Relaxed surfaces of MgHg (Pm-3m)

Miller indices refer to the conventional cell with roughly a = 3.4 Å. A slab's termination, or an adsorbate's site, needn't be the most stable one. Unless it was free, the lattice is the bulk crystal's, which may come from another functional.

A (110) slab (3 Hg and 3 Mg atoms), relaxed in RPBE:
6
Lattice="3.5526 0 0 0 5.0241 0 0 0 19.3441" pbc="T T F"
Hg 1.776 0 6.78
Mg 0 2.512 7.179
Mg 0 0 9.672
Hg 1.776 2.512 9.672
Mg 0 2.512 12.165
Hg 1.776 0 12.564

A (110) slab with Cl added as an adsorbate (1 Cl, 6 Hg and 6 Mg atoms), relaxed in RPBE with the first 8 atoms held:
13
Lattice="3.5526 5.0241 0 -3.5526 5.0241 0 0 0 19.3441" pbc="T T F"
Hg -1.776 5.024 5.53
Hg 1.776 5.024 5.53
Mg 0 2.512 5.929
Mg 0 7.536 5.929
Mg 0 0 8.422
Hg -1.776 2.512 8.422
Hg 1.776 2.512 8.422
Mg 0 5.024 8.422
Hg 1.781 4.73 10.864
Hg -1.778 5.353 10.876
Mg -0.166 2.536 11.063
Mg 0.171 7.55 11.08
Cl -1.763 2.528 12.952

A (110) slab with Cl added as an adsorbate (1 Cl, 6 Hg and 6 Mg atoms), relaxed in RPBE with the first 8 atoms held:
13
Lattice="3.5526 5.0241 0 -3.5526 5.0241 0 0 0 19.3441" pbc="T T F"
Hg -1.776 5.024 5.53
Hg 1.776 5.024 5.53
Mg 0 2.512 5.929
Mg 0 7.536 5.929
Mg 0 0 8.422
Hg -1.776 2.512 8.422
Hg 1.776 2.512 8.422
Mg 0 5.024 8.422
Mg 0 7.538 10.899
Mg 0 2.512 11.047
Hg -1.776 5.026 10.974
Hg 1.776 5.026 10.974
Cl 0 2.526 13.33

A (110) slab (6 Hg and 6 Mg atoms), relaxed in RPBE with the first 8 atoms held:
12
Lattice="3.5526 5.0241 0 -3.5526 5.0241 0 0 0 19.3441" pbc="T T F"
Hg -1.776 5.024 5.53
Hg 1.776 5.024 5.53
Mg 0 2.512 5.929
Mg 0 7.536 5.929
Mg 0 0 8.422
Hg -1.776 2.512 8.422
Hg 1.776 2.512 8.422
Mg 0 5.024 8.422
Mg -0.017 2.526 10.885
Mg 0.017 7.548 10.884
Hg 1.777 5.013 11.04
Hg -1.777 5.062 11.039
